Relaxed structures: F-43m CuCl(110) on Cc Ga2Se3(010)

2 cells of CuCl(110) on 1 of Ga2Se3(010), with [1-12] along [001]; the film is strained by +3.2% and +1.7% in the plane and −3.0% along its normal. The learned potential PET-MAD placed the film on the substrate, for up to three pairs of terminations. DFT then relaxed up to 6 Å on each side of the interface, with the rest of the substrate held and the rest of the film rigid, and the same atoms of each slab alone.

The interface (24 Cl, 24 Cu, 16 Ga and 24 Se atoms), relaxed in r2SCAN+rVV10:
88
Lattice="6.6577 0 0 -2.1419 6.3271 0 0 0 57.6" pbc="T T F"
Se 2.2 5.337 6.914
Se 0.116 2.292 7.066
Ga 6.29 0.073 7.522
Se 3.291 2.235 8.899
Ga 5.602 2.98 9.002
Ga 1.281 6.078 8.982
Se -1.085 5.409 9.187
Ga 2.27 3.164 10.925
Se 0.042 2.112 11.016
Se 2.345 5.493 10.998
Se 3.365 2.11 12.859
Ga 5.58 3.166 12.923
Se -0.95 5.497 12.879
Se 2.21 5.426 14.741
Ga 4.553 6.135 14.816
Ga 2.296 2.971 14.888
Se -0.048 2.263 14.963
Ga 3.322 0.002 16.781
Se 3.45 2.333 16.825
Se -1.035 5.274 16.846
Se 0.121 2.333 18.712
Se 2.294 5.274 18.692
Ga 6.651 0.002 18.756
Se 3.281 2.263 20.574
Ga 5.624 2.971 20.649
Ga 1.225 6.135 20.721
Se -1.119 5.426 20.796
Ga 2.251 3.166 22.614
Se 0.036 2.11 22.678
Se 2.379 5.497 22.658
Se 3.371 2.125 24.547
Se -0.972 5.519 24.546
Ga 5.572 3.2 24.559
Se 2.2 5.448 26.407
Ga 4.575 6.044 26.547
Se -0.01 2.237 26.552
Ga 2.327 3.024 26.577
Cu 5.492 3.167 28.444
Ga 1.094 6.246 28.447
Se 3.284 2.31 28.615
Se -1.18 5.515 28.685
Cl -0.054 2.196 30.336
Cl 2.036 5.402 30.275
Cu -0.19 4.232 31.119
Cl 3.439 2.346 32.164
Cu 1.195 2.415 32.254
Cl -0.943 5.935 32.324
Cu 4.236 4.333 32.639
Cu 0.085 4.383 33.712
Cu 4.437 1.193 33.863
Cl 2.347 5.266 33.965
Cl -0.038 2.159 34.163
Cu 1.315 1.267 35.806
Cl 3.468 2.116 35.81
Cu 3.573 4.431 35.806
Cl -0.932 5.28 35.81
Cu 4.644 1.267 37.634
Cl 0.139 2.116 37.638
Cu 0.244 4.431 37.634
Cl 2.397 5.28 37.638
Cu 1.315 1.267 39.463
Cl 3.468 2.116 39.467
Cu 3.573 4.431 39.463
Cl -0.932 5.28 39.467
Cu 4.644 1.267 41.291
Cl 0.139 2.116 41.295
Cu 0.244 4.431 41.291
Cl 2.397 5.28 41.295
Cu 1.315 1.267 43.12
Cl 3.468 2.116 43.124
Cu 3.573 4.431 43.12
Cl -0.932 5.28 43.124
Cu 4.644 1.267 44.948
Cu 0.244 4.431 44.948
Cl 0.139 2.116 44.952
Cl 2.397 5.28 44.952
Cl 3.32 2.234 46.603
Cl -1.08 5.398 46.603
Cu 1.194 1.34 47.118
Cu 3.452 4.504 47.118
Cl -0.125 2.433 48.604
Cl 2.133 5.597 48.604
Cu 4.074 1.895 48.683
Cu -0.326 5.058 48.683
Cu 1.548 1.209 49.638
Cu 3.806 4.373 49.638
Cl 3.236 2.387 50.664
Cl -1.164 5.551 50.664

The strained slab of F-43m CuCl(110) alone (24 Cl and 24 Cu atoms), relaxed in r2SCAN+rVV10:
48
Lattice="6.6577 0 0 -2.1419 6.3271 0 0 0 33.6" pbc="T T F"
Cl -0.058 2.371 6.61
Cl 2.2 5.535 6.611
Cu 4.798 1.244 7.455
Cu 0.398 4.407 7.455
Cu 1.214 2.238 8.476
Cu 3.472 5.402 8.476
Cl 3.434 2.666 8.571
Cl -0.965 5.829 8.571
Cu 4.538 1.283 10.021
Cu 0.138 4.447 10.021
Cl 0.022 2.22 10.454
Cl 2.28 5.384 10.454
Cu 1.32 1.267 12.132
Cl 3.473 2.116 12.136
Cu 3.578 4.43 12.132
Cl -0.927 5.279 12.136
Cu 4.649 1.267 13.96
Cl 0.144 2.116 13.964
Cu 0.249 4.43 13.96
Cl 2.402 5.279 13.964
Cu 1.32 1.267 15.789
Cl 3.473 2.116 15.793
Cu 3.578 4.43 15.789
Cl -0.927 5.279 15.793
Cu 4.649 1.267 17.617
Cl 0.144 2.116 17.621
Cu 0.249 4.43 17.617
Cl 2.402 5.279 17.621
Cu 1.32 1.267 19.445
Cl 3.473 2.116 19.45
Cu 3.578 4.43 19.445
Cl -0.927 5.279 19.45
Cu 4.649 1.267 21.274
Cl 0.144 2.116 21.278
Cu 0.249 4.43 21.274
Cl 2.402 5.279 21.278
Cl 3.324 2.234 22.929
Cl -1.076 5.398 22.929
Cu 1.199 1.34 23.444
Cu 3.457 4.503 23.444
Cl -0.121 2.433 24.93
Cl 2.137 5.597 24.93
Cu 4.079 1.894 25.009
Cu -0.321 5.058 25.009
Cu 1.553 1.209 25.964
Cu 3.811 4.373 25.964
Cl 3.24 2.387 26.99
Cl -1.159 5.55 26.99
